Relaxed structures from a DFT study of an O vacancy in a stack of monoclinic ZrO2(010) between TiN(001) electrodes

They can include metastable forms and reference structures, such as a clean host or a free molecule. Learned potentials proposed many of the starting structures, and made any amorphous part.

A periodic cell (N60O111Ti60Zr56, net moment 0.2 μB), relaxed in HSE06:
287
Lattice="10.6607 0 0 3.6445 10.1684 0 0.1102 0.0105 29.9772" pbc="T T T"
Ti 1.324 3.271 0.042
N 5.844 4.424 0.049
N 8.201 6.098 0.022
Ti 3.13 0.534 0.102
Ti 9.543 1.479 0.056
N 7.562 1.898 0.067
Ti 5.596 2.38 0.075
Ti 7.878 4.006 0.124
Ti 3.775 4.892 0.111
N 12.312 5.244 0.057
Ti 10.223 5.719 0.059
Ti 6.185 6.485 0.102
Ti 12.567 7.262 0.139
N 10.572 7.787 0.095
Ti 8.536 8.136 0.115
N 6.441 8.644 0.089
Ti 4.429 8.955 0.1
Ti 10.833 9.961 0.116
Ti 9.969 3.521 2.02
Ti 5.194 0.179 2.101
N 3.118 0.593 2.11
Ti 1.048 0.994 2.077
N 9.634 1.44 2.11
N 5.494 2.294 2.108
Ti 3.407 2.719 2.09
N 1.358 3.127 2.091
N 7.897 3.984 2.119
Ti 5.81 4.38 2.142
N 3.739 4.833 2.135
Ti 12.316 5.252 2.142
N 10.262 5.666 2.126
N 6.135 6.52 2.129
Ti 4.064 6.951 2.139
N 12.65 7.375 2.15
N 8.516 8.222 2.144
N 4.368 9.062 2.123
Ti 12.942 9.524 2.056
Ti 7.567 1.87 2.172
Ti 8.203 6.117 2.184
Ti 10.591 7.783 2.172
Ti 6.448 8.659 2.158
N 10.895 9.914 2.163
N 5.186 0.171 4.21
Ti 3.1 0.608 4.175
N 1.048 1.014 4.188
Ti 9.655 1.443 4.2
N 7.574 1.863 4.23
Ti 5.504 2.314 4.196
N 3.429 2.71 4.185
Ti 1.34 3.14 4.224
N 9.957 3.551 4.221
Ti 7.917 3.962 4.237
N 5.82 4.398 4.231
Ti 3.733 4.816 4.21
N 12.337 5.248 4.241
Ti 10.279 5.635 4.243
N 8.203 6.091 4.24
Ti 6.125 6.492 4.217
N 4.064 6.942 4.218
Ti 12.643 7.37 4.21
Ti 8.532 8.207 4.222
N 6.448 8.639 4.223
Ti 4.339 9.083 4.216
N 12.968 9.49 4.229
N 10.582 7.791 4.258
Ti 10.942 9.917 4.264
Ti 5.182 0.173 6.282
N 3.115 0.584 6.307
Ti 1.055 1.032 6.284
N 9.642 1.431 6.325
Ti 7.558 1.826 6.296
N 5.506 2.277 6.329
Ti 3.441 2.678 6.268
N 1.371 3.129 6.308
N 7.886 3.965 6.307
Ti 5.82 4.416 6.349
N 3.759 4.823 6.287
N 10.275 5.669 6.323
Ti 8.218 6.094 6.287
N 6.137 6.525 6.302
Ti 4.061 6.955 6.27
N 12.657 7.365 6.321
N 8.516 8.215 6.324
Ti 6.465 8.627 6.307
N 4.383 9.068 6.309
N 10.897 9.899 6.327
Ti 9.955 3.566 6.424
Ti 12.361 5.254 6.374
Ti 10.568 7.781 6.371
Ti 12.967 9.467 6.407
Ti 1.45 3.032 8.339
Ti 7.855 3.911 8.344
Ti 3.808 4.817 8.324
Ti 6.134 6.546 8.349
N 4.074 6.96 8.342
Ti 4.464 9.077 8.348
Ti 10.833 9.978 8.343
N 5.176 0.16 8.376
Ti 3.149 0.612 8.415
N 1.049 1.035 8.381
Ti 9.634 1.427 8.367
Ti 5.462 2.226 8.401
N 3.444 2.695 8.357
Ti 10.195 5.646 8.368
N 8.222 6.072 8.36
Ti 12.772 7.398 8.372
Ti 8.429 8.246 8.361
N 7.557 1.822 8.455
N 5.835 4.395 8.456
N 12.369 5.259 8.486
N 10.568 7.783 8.494
N 6.45 8.641 8.502
N 13.007 9.494 8.541
N 9.956 3.535 8.551
O 2.993 0.483 10.391
O 1.362 3.223 10.443
O 3.861 4.821 10.395
O 6.186 6.546 10.39
O 10.991 9.779 10.445
O 7.823 3.719 10.535
O 8.408 8.21 10.537
O 4.453 9.12 10.471
O 5.596 2.395 10.592
Zr 5.854 4.566 10.647
Zr 2 5.332 10.644
O 10.448 5.613 10.647
O 12.571 7.44 10.603
Zr 10.317 7.754 10.638
O 9.465 1.461 10.668
Zr 9.829 3.601 10.701
Zr 13.182 9.466 10.726
Zr 6.404 8.504 10.962
Zr 7.207 1.521 11.255
Zr 1.802 1.505 11.548
O 10.822 3.096 12.629
O 5.51 4.737 12.725
O 6.833 9.788 12.743
O 12.321 9.958 12.692
O 0.606 0.437 12.811
O 6.056 0.523 12.794
O 2.449 5.286 12.773
O 5.357 7.591 12.762
O 10.556 7.652 12.757
O 8.299 5.235 12.903
O 2.864 2.38 12.981
O 7.972 2.476 12.99
Zr 9.712 1.465 13.642
Zr 4.428 1.184 13.75
Zr 4.198 6.107 13.694
Zr 9.484 6.345 13.942
Zr 6.98 4.126 14.046
Zr 1.518 3.848 14.078
Zr 10.894 9.31 14.058
Zr 5.541 9.094 14.183
O 5.01 2.865 14.724
O 3.862 7.901 14.775
O 9.158 8.115 14.802
O 10.884 5.334 15.039
O 10.361 2.797 15.076
O 8.731 0.349 15.231
O 5.511 5.367 15.218
O 3.417 0.277 15.278
O 2.884 5.243 15.259
O 0.784 0.175 15.443
O 6.072 0.3 15.401
O 8.171 5.384 15.403
O 2.296 2.828 15.616
O 6.575 7.984 15.641
O 11.881 8.004 15.551
O 7.553 2.927 15.692
Zr 4.078 3.854 16.253
Zr 13.633 9.049 16.252
Zr 9.303 3.856 16.401
Zr 8.316 9.093 16.368
Zr 12.02 6.275 16.701
Zr 2.059 1.145 16.81
Zr 7.406 1.176 16.802
Zr 6.656 6.262 16.773
O 3.006 7.33 17.414
O 3.885 2.189 17.462
O 8.34 7.357 17.482
O 9.137 2.217 17.579
O 10.552 4.902 17.73
O 5.215 4.854 17.777
O 2.533 4.87 17.918
O 4.268 9.914 17.901
O 9.616 9.943 17.896
O 6.938 9.956 17.938
O 7.876 4.873 17.968
O 12.281 9.949 17.953
O 1.137 2.239 18.243
O 11.025 7.324 18.233
O 6.51 2.242 18.295
O 5.662 7.305 18.268
Zr 3.946 6.21 18.89
Zr 9.311 6.245 18.914
Zr 10.097 1.113 18.994
Zr 4.784 1.169 18.978
Zr 6.574 3.979 19.389
Zr 11.909 3.975 19.359
Zr 5.682 9.036 19.364
Zr 11.026 9.047 19.407
O 4.807 2.928 20.029
O 10.146 2.87 20.087
O 3.955 7.939 20.082
O 9.306 7.964 20.105
O 10.683 5.345 20.426
O 5.34 5.378 20.444
O 8.019 5.352 20.45
O 0.855 0.238 20.506
O 3.524 0.256 20.503
O 6.198 0.265 20.538
O 2.672 5.358 20.453
O 8.827 0.257 20.612
O 2.161 2.874 20.822
O 6.641 8.015 20.888
O 11.948 7.957 20.9
O 7.398 2.903 20.983
Zr 9.229 3.929 21.511
Zr 3.898 3.961 21.5
Zr 13.716 8.934 21.546
Zr 8.405 9.029 21.555
Zr 6.616 6.285 21.945
Zr 2.129 1.139 21.961
Zr 11.944 6.213 22.01
Zr 7.425 1.194 22.129
O 3.899 2.228 22.591
O 9.108 2.293 22.785
O 2.923 7.288 22.76
O 8.305 7.376 22.793
O 5.247 4.812 22.939
O 10.537 4.819 22.917
O 7.855 4.895 23.046
O 4.233 9.907 23.003
O 9.546 10.074 23.012
O 2.541 4.748 23.126
O 1.153 2.241 23.382
O 5.531 7.265 23.381
O 6.858 10.102 23.419
O 10.915 7.324 23.464
O 12.13 10.159 23.579
O 6.346 2.296 23.965
Zr 9.346 6.019 24.098
Zr 10.237 1.175 24.185
Zr 3.936 6.071 24.215
Zr 4.513 1.323 24.308
Zr 6.565 4.206 24.523
Zr 5.522 8.873 24.646
Zr 10.603 9.062 24.587
Zr 1.493 3.779 24.716
O 3.247 2.6 25.45
O 10.437 2.639 25.542
O 5.129 4.989 25.509
O 10.684 5.01 25.51
O 5.572 0.114 25.625
O 0.869 0.22 25.611
O 7.994 5.281 25.605
O 2.391 5.593 25.582
O 4.208 7.568 25.618
O 9.683 7.415 25.653
O 6.981 8.266 25.778
O 11.989 8.66 25.969
Zr 11.532 6.64 26.523
Zr 7.87 6.974 26.929
Zr 10.158 3.667 27.443
Zr 4.276 6.837 27.594
Zr 1.232 0.804 27.699
Zr 3.659 2.995 27.687
Zr 5.345 0.183 27.776
O 3.264 0.777 27.79
O 9.852 1.32 27.84
O 5.49 2.26 27.837
O 1.47 2.977 27.783
O 10.328 5.679 27.895
Zr 12.799 9.475 27.852
O 3.804 4.935 28
O 6.222 6.575 27.959
O 12.842 7.32 27.974
O 4.313 9.012 27.965
O 10.94 10.058 28.017
O 8.674 8.34 28.061
N 10.048 3.582 29.796
N 1.166 0.979 29.882
N 3.533 2.772 29.875
N 4.181 6.945 29.915
N 5.265 0.212 29.962
N 13.038 9.482 29.952

A periodic cell (N60O111Ti60Zr56, net moment 0.5 μB), relaxed in HSE06:
287
Lattice="10.6607 0 0 3.6445 10.1684 0 0.1102 0.0105 29.9772" pbc="T T T"
Ti 9.596 1.513 0.049
Ti 5.544 2.437 0.033
N 3.442 2.772 0.042
Ti 1.38 3.274 0.022
Ti 10.232 5.72 0.042
N 8.209 6.122 0.015
Ti 3.191 0.726 0.117
N 7.585 1.918 0.087
Ti 7.887 4.03 0.127
N 5.854 4.456 0.054
Ti 3.783 4.801 0.073
N 12.334 5.269 0.07
Ti 6.202 6.467 0.081
Ti 12.561 7.28 0.123
N 10.592 7.811 0.075
Ti 8.567 8.153 0.095
N 6.445 8.683 0.087
Ti 4.531 9.019 0.059
Ti 10.824 10.032 0.098
Ti 9.971 3.536 2.038
Ti 12.955 9.569 2.04
Ti 5.223 0.217 2.096
N 3.133 0.636 2.11
Ti 1.044 1.028 2.098
N 9.652 1.468 2.109
N 5.515 2.329 2.117
N 1.376 3.154 2.091
N 7.913 4.011 2.125
N 3.754 4.865 2.128
Ti 12.342 5.269 2.147
N 10.279 5.693 2.122
N 6.151 6.545 2.119
Ti 4.093 6.98 2.141
N 12.665 7.401 2.13
N 8.537 8.252 2.129
Ti 6.478 8.658 2.148
N 4.39 9.094 2.088
N 10.915 9.937 2.149
Ti 7.602 1.891 2.174
Ti 3.436 2.772 2.153
Ti 5.834 4.424 2.164
Ti 8.205 6.143 2.178
Ti 10.599 7.818 2.154
N 5.199 0.2 4.21
Ti 3.118 0.626 4.182
N 1.065 1.042 4.192
Ti 9.674 1.455 4.202
N 7.587 1.889 4.231
Ti 5.507 2.319 4.231
N 3.443 2.74 4.211
Ti 1.357 3.169 4.231
N 9.973 3.575 4.226
Ti 7.935 3.989 4.231
N 5.834 4.427 4.237
Ti 3.743 4.848 4.223
N 12.353 5.273 4.239
N 8.219 6.116 4.237
Ti 6.148 6.536 4.219
N 4.08 6.965 4.207
Ti 12.652 7.402 4.193
Ti 8.551 8.245 4.21
N 6.463 8.668 4.211
Ti 4.362 9.106 4.216
N 12.986 9.513 4.217
Ti 10.301 5.673 4.251
N 10.599 7.814 4.253
Ti 10.947 9.934 4.256
Ti 5.201 0.193 6.291
N 3.128 0.605 6.312
Ti 1.058 1.042 6.277
N 9.653 1.451 6.329
Ti 7.572 1.85 6.299
N 5.521 2.297 6.34
Ti 3.462 2.701 6.268
N 1.38 3.15 6.319
N 7.902 3.987 6.307
Ti 5.852 4.439 6.34
N 3.773 4.848 6.298
N 10.287 5.692 6.323
Ti 8.233 6.112 6.288
N 6.152 6.551 6.303
Ti 4.075 6.984 6.255
N 12.668 7.391 6.317
N 8.529 8.236 6.322
Ti 6.478 8.649 6.303
N 4.394 9.093 6.309
N 10.91 9.923 6.323
Ti 9.954 3.585 6.424
Ti 12.366 5.292 6.367
Ti 10.581 7.808 6.371
Ti 12.975 9.487 6.403
Ti 1.473 3.062 8.345
Ti 3.814 4.853 8.322
N 4.086 6.982 8.333
Ti 4.474 9.076 8.346
Ti 10.843 9.982 8.347
N 5.186 0.18 8.382
Ti 3.157 0.627 8.421
N 1.056 1.058 8.371
Ti 9.645 1.45 8.37
Ti 5.467 2.246 8.4
N 3.454 2.714 8.366
Ti 7.869 3.946 8.351
Ti 10.216 5.666 8.363
N 8.231 6.092 8.359
Ti 6.152 6.566 8.352
Ti 12.778 7.408 8.372
Ti 8.439 8.268 8.364
N 7.57 1.836 8.45
N 5.842 4.417 8.459
N 12.386 5.278 8.491
N 10.578 7.801 8.495
N 6.46 8.658 8.495
N 13.018 9.511 8.545
N 9.967 3.554 8.557
O 2.98 0.491 10.394
O 1.37 3.242 10.445
O 3.869 4.853 10.385
O 6.198 6.559 10.387
O 4.457 9.099 10.45
O 11.002 9.786 10.442
O 7.831 3.745 10.529
O 8.411 8.225 10.534
O 5.606 2.414 10.587
O 10.457 5.623 10.645
O 12.576 7.455 10.604
Zr 10.321 7.767 10.649
O 9.461 1.471 10.654
Zr 9.83 3.61 10.716
Zr 5.864 4.581 10.661
Zr 2.005 5.346 10.669
Zr 13.198 9.484 10.751
Zr 6.403 8.516 10.982
Zr 7.201 1.519 11.266
Zr 1.801 1.524 11.566
O 10.827 3.081 12.623
O 5.505 4.727 12.725
O 6.815 9.783 12.748
O 12.304 9.95 12.686
O 0.571 0.421 12.763
O 6.044 0.522 12.79
O 2.443 5.284 12.768
O 5.353 7.581 12.763
O 10.543 7.64 12.757
O 8.296 5.219 12.906
O 2.86 2.373 13
O 7.979 2.467 12.982
Zr 9.706 1.448 13.655
Zr 4.187 6.092 13.71
Zr 4.426 1.169 13.776
Zr 9.472 6.331 13.954
Zr 1.504 3.838 14.105
Zr 6.97 4.116 14.062
Zr 10.881 9.295 14.068
Zr 5.532 9.068 14.197
O 5 2.852 14.736
O 3.847 7.879 14.775
O 9.136 8.103 14.798
O 10.876 5.327 15.047
O 10.349 2.796 15.072
O 8.709 0.333 15.22
O 5.5 5.348 15.225
O 3.396 0.249 15.283
O 2.874 5.213 15.251
O 0.752 0.165 15.42
O 6.045 0.286 15.393
O 8.157 5.368 15.407
O 2.278 2.802 15.619
O 6.552 7.961 15.649
O 11.858 7.99 15.552
O 7.544 2.907 15.68
Zr 4.052 3.829 16.274
Zr 13.607 9.034 16.261
Zr 9.28 3.835 16.419
Zr 8.293 9.069 16.382
Zr 11.991 6.26 16.725
Zr 2.037 1.111 16.821
Zr 7.38 1.155 16.809
Zr 6.633 6.238 16.792
O 2.985 7.307 17.417
O 3.851 2.159 17.468
O 8.319 7.33 17.487
O 9.108 2.191 17.577
O 10.523 4.883 17.742
O 5.183 4.832 17.788
O 2.507 4.845 17.905
O 4.249 9.883 17.892
O 6.913 9.92 17.941
O 9.593 9.915 17.892
O 12.253 9.918 17.921
O 7.849 4.849 17.97
O 1.114 2.215 18.229
O 11.001 7.296 18.244
O 6.467 2.225 18.267
O 5.645 7.268 18.286
Zr 3.914 6.182 18.904
Zr 9.276 6.219 18.939
Zr 4.758 1.136 18.989
Zr 10.078 1.081 18.994
Zr 6.546 3.949 19.4
Zr 11.884 3.938 19.368
Zr 5.666 8.995 19.394
Zr 11 9.025 19.413
O 4.796 2.887 20.043
O 10.14 2.842 20.073
O 3.925 7.905 20.088
O 9.275 7.933 20.12
O 2.636 5.333 20.436
O 0.832 0.202 20.51
O 3.494 0.198 20.491
O 6.16 0.236 20.528
O 8.817 0.193 20.54
O 5.305 5.325 20.5
O 7.984 5.327 20.459
O 10.644 5.309 20.458
O 2.156 2.839 20.797
O 7.426 2.849 20.893
O 6.6 7.95 20.918
O 11.909 7.927 20.909
Zr 3.853 3.927 21.511
Zr 9.192 3.884 21.517
Zr 13.674 8.914 21.543
Zr 8.344 8.985 21.582
Zr 2.114 1.094 21.985
Zr 6.592 6.21 22.009
Zr 11.893 6.183 22.016
Zr 7.381 1.169 22.107
O 3.852 2.201 22.583
O 9.106 2.211 22.716
O 2.874 7.274 22.782
O 8.257 7.304 22.823
O 10.51 4.741 22.978
O 4.199 9.85 23.01
O 9.522 9.997 23.008
O 2.488 4.748 23.079
O 5.167 4.774 23.051
O 7.821 4.779 23.056
O 1.05 2.203 23.31
O 5.492 7.22 23.421
O 6.826 10.031 23.356
O 10.858 7.239 23.476
O 12.12 10.08 23.517
O 6.436 2.261 23.631
Zr 9.252 5.936 24.128
Zr 10.178 1.132 24.15
Zr 3.852 6.085 24.222
Zr 4.666 1.361 24.266
Zr 11.994 3.786 24.605
Zr 6.39 4.077 24.619
Zr 5.505 8.893 24.607
Zr 10.604 9.002 24.555
O 2.933 2.641 25.301
O 10.32 2.599 25.51
O 2.267 5.605 25.532
O 5.654 0.082 25.615
O 0.839 0.215 25.612
O 10.563 4.963 25.595
O 7.807 5.326 25.597
O 4.196 7.544 25.641
O 4.883 4.858 25.667
O 9.645 7.379 25.663
O 6.956 8.36 25.795
O 11.966 8.66 25.98
Zr 11.49 6.633 26.545
Zr 4.058 3.243 26.935
Zr 7.838 7.056 26.899
Zr 10.163 3.625 27.437
Zr 1.34 0.918 27.606
O 3.348 0.965 27.629
Zr 4.267 6.861 27.622
Zr 5.369 0.266 27.718
O 1.423 3.046 27.798
Zr 12.841 9.523 27.823
O 9.891 1.378 27.851
O 5.555 2.344 27.947
O 10.369 5.661 27.947
O 3.817 4.94 28.026
O 6.223 6.594 27.969
O 12.849 7.358 27.971
O 4.344 9.093 27.979
O 10.977 10.12 28.022
O 8.666 8.416 28.053
N 10.073 3.59 29.829
N 5.279 0.255 29.948
N 1.209 1.011 29.856
N 4.201 6.992 29.913
N 13.041 9.525 29.932

A periodic cell (N60O111Ti60Zr56, net moment 1.5 μB), relaxed in HSE06:
287
Lattice="10.6607 0 0 3.6445 10.1684 0 0.1102 0.0105 29.9772" pbc="T T T"
Ti 5.555 2.448 0.049
Ti 1.388 3.286 0.04
N 5.86 4.465 0.046
Ti 10.235 5.728 0.05
N 8.215 6.128 0.014
Ti 3.186 0.716 0.108
Ti 9.589 1.526 0.051
N 7.584 1.93 0.074
Ti 7.894 4.036 0.122
Ti 3.784 4.825 0.093
N 12.336 5.278 0.07
Ti 6.213 6.467 0.09
Ti 12.551 7.286 0.132
N 10.59 7.822 0.073
Ti 8.568 8.16 0.099
N 6.447 8.691 0.085
Ti 4.523 9.026 0.081
Ti 10.829 10.035 0.096
Ti 9.975 3.541 2.031
Ti 12.953 9.578 2.039
Ti 5.225 0.224 2.086
N 3.137 0.641 2.109
Ti 1.05 1.024 2.087
N 9.654 1.474 2.11
N 5.516 2.336 2.11
Ti 3.438 2.771 2.14
N 1.379 3.16 2.093
N 7.916 4.017 2.121
N 3.756 4.871 2.131
Ti 12.341 5.28 2.145
N 10.28 5.7 2.123
N 6.155 6.553 2.122
Ti 4.097 6.997 2.135
N 12.666 7.411 2.137
N 8.538 8.258 2.13
Ti 6.48 8.673 2.148
N 4.39 9.101 2.104
Ti 7.6 1.898 2.169
Ti 5.837 4.426 2.157
Ti 8.209 6.151 2.178
Ti 10.6 7.829 2.155
N 10.915 9.945 2.152
N 5.202 0.206 4.205
Ti 3.119 0.636 4.183
N 1.068 1.048 4.191
Ti 9.677 1.463 4.201
N 7.591 1.895 4.228
Ti 5.513 2.328 4.213
N 3.445 2.745 4.203
Ti 1.358 3.175 4.221
N 9.975 3.581 4.223
Ti 7.939 3.993 4.233
N 5.837 4.432 4.234
Ti 3.743 4.851 4.219
N 12.355 5.28 4.24
Ti 10.303 5.677 4.245
N 8.221 6.121 4.237
Ti 6.148 6.539 4.217
N 4.082 6.971 4.21
Ti 12.653 7.407 4.193
Ti 8.554 8.25 4.208
N 6.465 8.673 4.213
Ti 4.361 9.114 4.213
N 12.986 9.52 4.218
N 10.601 7.821 4.254
Ti 10.951 9.943 4.264
Ti 5.204 0.2 6.288
N 3.131 0.611 6.31
Ti 1.065 1.052 6.28
N 9.656 1.457 6.327
Ti 7.571 1.857 6.297
N 5.523 2.303 6.333
Ti 3.464 2.71 6.264
N 1.384 3.155 6.314
N 7.904 3.993 6.305
Ti 5.85 4.444 6.338
N 3.776 4.854 6.293
N 10.289 5.697 6.32
Ti 8.234 6.118 6.286
N 6.153 6.555 6.301
Ti 4.077 6.985 6.261
N 12.671 7.396 6.317
N 8.532 8.242 6.32
Ti 6.481 8.651 6.307
N 4.397 9.097 6.307
N 10.912 9.927 6.322
Ti 9.959 3.593 6.423
Ti 12.37 5.294 6.37
Ti 10.581 7.809 6.372
Ti 12.977 9.493 6.404
Ti 1.469 3.066 8.343
Ti 7.873 3.942 8.346
Ti 3.814 4.852 8.32
Ti 6.149 6.572 8.349
N 4.088 6.988 8.338
Ti 4.479 9.086 8.346
Ti 10.843 9.993 8.341
N 5.188 0.185 8.38
Ti 3.164 0.636 8.415
N 1.06 1.062 8.373
Ti 9.647 1.454 8.367
Ti 5.473 2.25 8.4
N 3.456 2.72 8.36
Ti 10.218 5.669 8.364
N 8.234 6.097 8.357
Ti 12.782 7.412 8.373
Ti 8.441 8.269 8.363
N 7.572 1.843 8.452
N 5.845 4.42 8.455
N 12.385 5.281 8.489
N 10.582 7.805 8.492
N 6.462 8.664 8.499
N 13.021 9.515 8.542
N 9.97 3.556 8.554
O 2.995 0.498 10.393
O 1.371 3.242 10.445
O 3.872 4.855 10.387
O 6.2 6.561 10.387
O 11.002 9.791 10.441
O 7.832 3.744 10.53
O 8.416 8.228 10.535
O 4.462 9.129 10.46
O 5.606 2.415 10.584
O 10.457 5.626 10.646
O 12.579 7.456 10.605
Zr 10.324 7.768 10.641
O 9.469 1.474 10.663
Zr 9.833 3.614 10.709
Zr 5.866 4.583 10.653
Zr 2.007 5.347 10.659
Zr 13.194 9.482 10.736
Zr 6.409 8.517 10.97
Zr 7.204 1.524 11.259
Zr 1.793 1.514 11.549
O 10.82 3.088 12.626
O 5.506 4.728 12.724
O 6.822 9.772 12.745
O 12.309 9.952 12.686
O 0.587 0.428 12.79
O 6.046 0.52 12.79
O 2.444 5.28 12.77
O 5.345 7.581 12.76
O 10.548 7.641 12.757
O 8.293 5.223 12.905
O 2.856 2.367 12.988
O 7.971 2.469 12.985
Zr 9.704 1.451 13.647
Zr 4.189 6.091 13.702
Zr 4.42 1.166 13.761
Zr 9.477 6.329 13.948
Zr 1.508 3.833 14.092
Zr 6.971 4.113 14.054
Zr 10.882 9.296 14.06
Zr 5.53 9.07 14.189
O 4.998 2.847 14.728
O 3.849 7.877 14.775
O 9.14 8.098 14.798
O 10.876 5.319 15.045
O 10.351 2.785 15.075
O 8.713 0.33 15.222
O 5.5 5.345 15.223
O 3.4 0.249 15.278
O 2.874 5.213 15.253
O 0.76 0.155 15.435
O 6.05 0.28 15.396
O 8.16 5.363 15.405
O 2.281 2.799 15.616
O 6.556 7.959 15.645
O 11.861 7.984 15.552
O 7.542 2.904 15.684
Zr 4.057 3.826 16.263
Zr 13.611 9.027 16.257
Zr 9.283 3.829 16.412
Zr 8.296 9.066 16.374
Zr 11.996 6.254 16.715
Zr 2.04 1.113 16.817
Zr 7.384 1.15 16.804
Zr 6.637 6.236 16.784
O 2.988 7.301 17.415
O 3.858 2.156 17.465
O 8.324 7.326 17.485
O 9.112 2.187 17.579
O 10.526 4.875 17.741
O 5.188 4.826 17.784
O 2.508 4.839 17.908
O 4.249 9.878 17.901
O 6.914 9.919 17.939
O 9.596 9.909 17.896
O 12.255 9.914 17.928
O 7.852 4.845 17.971
O 1.115 2.209 18.235
O 11.006 7.289 18.246
O 6.475 2.216 18.276
O 5.646 7.266 18.282
Zr 3.917 6.176 18.897
Zr 9.282 6.211 18.93
Zr 4.759 1.132 18.983
Zr 10.075 1.075 18.995
Zr 6.548 3.945 19.393
Zr 11.884 3.938 19.364
Zr 5.661 8.995 19.382
Zr 11.005 9.019 19.41
O 4.795 2.883 20.038
O 10.135 2.835 20.081
O 3.924 7.899 20.085
O 9.276 7.927 20.112
O 2.639 5.326 20.438
O 0.83 0.195 20.514
O 3.495 0.196 20.492
O 6.164 0.226 20.538
O 5.307 5.326 20.481
O 7.987 5.32 20.461
O 10.647 5.303 20.459
O 8.814 0.19 20.555
O 2.153 2.833 20.8
O 7.411 2.851 20.917
O 11.91 7.916 20.914
O 6.595 7.954 20.917
Zr 3.859 3.924 21.502
Zr 9.196 3.88 21.516
Zr 13.674 8.894 21.545
Zr 8.35 8.972 21.562
Zr 2.103 1.094 21.972
Zr 6.588 6.212 21.993
Zr 11.905 6.175 22.023
Zr 7.373 1.17 22.116
O 3.859 2.191 22.579
O 9.09 2.22 22.737
O 2.888 7.248 22.787
O 8.26 7.305 22.811
O 10.514 4.742 22.977
O 5.199 4.762 23.01
O 4.188 9.839 23.014
O 9.489 10.003 23.016
O 2.501 4.72 23.083
O 7.817 4.789 23.063
O 1.053 2.191 23.317
O 5.5 7.194 23.436
O 6.802 10.044 23.386
O 10.863 7.25 23.478
O 12.1 10.087 23.525
O 6.413 2.241 23.707
Zr 9.264 5.953 24.121
Zr 10.175 1.124 24.159
Zr 3.872 6.024 24.24
Zr 4.59 1.288 24.251
Zr 11.998 3.773 24.618
Zr 6.441 4.079 24.588
Zr 5.461 8.867 24.62
Zr 10.592 9.014 24.569
O 2.96 2.604 25.334
O 10.345 2.602 25.512
O 2.264 5.576 25.528
O 5.639 0.108 25.624
O 0.785 0.18 25.62
O 4.862 4.674 25.584
O 10.556 4.968 25.584
O 7.798 5.352 25.579
O 9.64 7.388 25.659
O 4.226 7.473 25.666
O 6.945 8.409 25.798
O 11.965 8.66 25.972
Zr 11.498 6.636 26.534
Zr 7.819 7.083 26.886
Zr 3.804 3.161 27.171
Zr 10.191 3.648 27.436
Zr 1.302 0.879 27.647
O 3.319 0.955 27.686
Zr 4.264 6.893 27.695
Zr 5.365 0.27 27.752
O 1.516 3.043 27.768
Zr 12.821 9.526 27.837
O 9.901 1.388 27.852
O 5.5 2.37 27.863
O 10.393 5.664 27.941
O 3.784 4.956 28.02
O 6.227 6.587 27.961
O 12.832 7.368 27.973
O 8.667 8.415 28.047
O 4.334 9.078 27.98
O 10.969 10.144 28.003
N 10.082 3.598 29.816
N 5.279 0.263 29.949
N 1.2 1.017 29.859
N 4.198 6.992 29.926
N 13.044 9.53 29.935
N 3.556 2.794 29.961
